Relaxed structures from a DFT study of gaseous TiH(NHMe)3; name: hydridotris(methylamido)titanium

They can include metastable forms and fragments. An ion may have rearranged or come apart. Learned potentials proposed many of the starting structures.

The neutral form of TiH(NHMe)3 (3 C, 13 H, 3 N and 1 Ti atoms, singlet), relaxed in ωB97X-D3(BJ):
20
pbc="F F F"
Ti -0.417 0.464 0.394
H -1.503 0.576 1.724
C 0.294 -2.419 -0.339
N -0.601 -1.276 -0.286
H 0.457 -2.772 -1.374
H -0.078 -3.273 0.256
H 1.277 -2.134 0.065
H -1.527 -1.501 -0.643
C -1.575 1.686 -2.159
N -0.976 1.763 -0.837
H -0.976 2.22 -2.918
H -1.632 0.632 -2.473
H -2.599 2.1 -2.18
H -0.918 2.721 -0.501
C 1.796 -0.094 2.115
N 1.295 0.805 1.084
H 1.998 0.427 3.067
H 2.718 -0.62 1.805
H 1.038 -0.867 2.334
H 1.93 1.559 0.864

The cation of TiH(NHMe)3 (3 C, 13 H, 3 N and 1 Ti atoms, charge +1, doublet), relaxed in ωB97X-D3(BJ):
20
pbc="F F F"
Ti 0.507 0.259 -0.467
H -0.842 2.553 -0.129
C 0.606 -2.38 -0.483
N -0.371 -1.34 -0.808
H 0.826 -3.037 -1.34
H 0.304 -2.997 0.379
H 1.573 -1.905 -0.2
H -1.258 -1.696 -1.137
C -2.07 1.537 -1.437
N -0.727 2.002 -0.979
H -1.955 0.948 -2.358
H -2.51 0.898 -0.66
H -2.744 2.382 -1.635
H -0.349 2.653 -1.666
C 1.461 -0.301 2.358
N 1.32 0.57 1.19
H 1 0.149 3.252
H 2.519 -0.511 2.581
H 0.954 -1.259 2.172
H 1.755 1.474 1.367

The anion of TiH(NHMe)3 (3 C, 13 H, 3 N and 1 Ti atoms, charge -1, doublet), relaxed in ωB97X-D3(BJ):
20
pbc="F F F"
Ti -0.854 0.458 0.721
H -1.906 0.904 2.164
C -0.158 -2.302 -0.414
N -1.061 -1.49 0.372
H -0.544 -2.573 -1.424
H 0.129 -3.259 0.079
H 0.783 -1.747 -0.581
H -1.937 -1.975 0.529
C -0.665 1.765 -2.053
N -1.392 1.605 -0.812
H -0.558 2.826 -2.376
H 0.361 1.376 -1.928
H -1.104 1.216 -2.917
H -2.341 1.951 -0.903
C 1.985 -0.103 1.746
N 1.06 0.786 1.077
H 2.339 0.27 2.732
H 2.896 -0.332 1.148
H 1.485 -1.069 1.937
H 1.483 1.691 0.902

The neutral form of Ti(NHMe)3 (3 C, 12 H, 3 N and 1 Ti atoms, doublet), relaxed in ωB97X-D3(BJ):
19
pbc="F F F"
Ti 0.001 0.002 0.002
C -0.819 -2.139 1.882
N -1.226 -0.999 1.075
H -1.01 -1.989 2.961
H 0.267 -2.305 1.773
H -1.316 -3.079 1.576
H -2.218 -0.817 1.158
C -2.028 1.854 -1.108
N -0.629 1.455 -1.068
H -2.469 1.77 -2.119
H -2.187 2.889 -0.753
H -2.623 1.198 -0.448
H -0.057 2.036 -1.668
C 2.846 0.282 -0.777
N 1.858 -0.451 0
H 3.354 -0.35 -1.528
H 2.353 1.099 -1.332
H 3.624 0.752 -0.146
H 2.28 -1.21 0.52

The cation of Ti(NHMe)3 (3 C, 12 H, 3 N and 1 Ti atoms, charge +1, singlet), relaxed in ωB97X-D3(BJ):
19
pbc="F F F"
Ti -0.001 -0.004 -0.004
C -0.779 -2.119 1.872
N -1.159 -0.984 1.025
H -1.018 -1.922 2.929
H 0.306 -2.297 1.8
H -1.292 -3.039 1.554
H -2.156 -0.787 1.068
C -2.029 1.821 -1.079
N -0.627 1.397 -1.01
H -2.415 1.745 -2.107
H -2.147 2.857 -0.727
H -2.65 1.175 -0.437
H -0.02 1.971 -1.589
C 2.807 0.297 -0.795
N 1.787 -0.413 -0.016
H 3.302 -0.38 -1.508
H 2.341 1.112 -1.372
H 3.568 0.744 -0.136
H 2.179 -1.174 0.532

The anion of Ti(NHMe)3 (3 C, 12 H, 3 N and 1 Ti atoms, charge -1, triplet), relaxed in ωB97X-D3(BJ):
19
pbc="F F F"
Ti -0.283 -1 -0.605
C -1.188 -1.267 2.331
N -1.166 -1.814 0.992
H -2.175 -0.853 2.643
H -0.468 -0.431 2.4
H -0.89 -1.995 3.12
H -1.815 -2.59 0.915
C -0.934 1.963 -1.041
N -1.177 0.588 -1.42
H -1.782 2.449 -0.505
H -0.682 2.629 -1.898
H -0.07 2.009 -0.353
H -1.97 0.529 -2.05
C 2.516 0.231 -0.988
N 1.651 -0.701 -0.297
H 3.326 -0.254 -1.576
H 1.919 0.82 -1.706
H 3.011 0.966 -0.312
H 2.178 -1.278 0.349

The neutral form of TiH(NHMe)2 (2 C, 9 H, 2 N and 1 Ti atoms, doublet), relaxed in ωB97X-D3(BJ):
14
pbc="F F F"
Ti -0.597 0.524 -0.61
H -1.158 1.485 -1.99
C 2.117 0.352 -1.58
N 1.212 -0.03 -0.502
H 2.949 0.988 -1.229
H 2.546 -0.522 -2.103
H 1.564 0.938 -2.337
H 1.67 -0.573 0.217
C -1.497 -0.723 1.923
N -1.836 0.062 0.744
H -1.662 -0.168 2.864
H -0.428 -0.996 1.895
H -2.067 -1.669 1.979
H -2.812 0.333 0.731

The cation of TiH(NHMe)2 (2 C, 9 H, 2 N and 1 Ti atoms, charge +1, singlet), relaxed in ωB97X-D3(BJ):
14
pbc="F F F"
Ti 0.221 -0.068 0.116
H 1.589 -0.498 1.009
C -0.65 -2.712 -0.054
N -0.963 -1.324 -0.419
H 0.297 -2.746 0.515
H -0.525 -3.334 -0.953
H -1.44 -3.138 0.583
H -1.825 -1.21 -0.946
C 0.873 2.639 0.207
N -0.11 1.664 -0.283
H 0.406 3.352 0.903
H 1.332 3.188 -0.629
H 1.681 2.117 0.752
H -0.885 2.069 -0.801

The anion of TiH(NHMe)2 (2 C, 9 H, 2 N and 1 Ti atoms, charge -1, triplet), relaxed in ωB97X-D3(BJ):
14
pbc="F F F"
Ti -0.65 0.423 -0.692
H -1.227 2.12 -1.219
C 2.302 0.344 -1.689
N 1.221 -0.257 -0.942
H 3.209 0.56 -1.079
H 2.644 -0.261 -2.56
H 1.973 1.316 -2.1
H 1.495 -1.159 -0.57
C -1.687 -0.405 2.12
N -1.786 -0.503 0.679
H -2.575 0.056 2.61
H -0.823 0.231 2.389
H -1.519 -1.381 2.63
H -2.578 -1.084 0.422
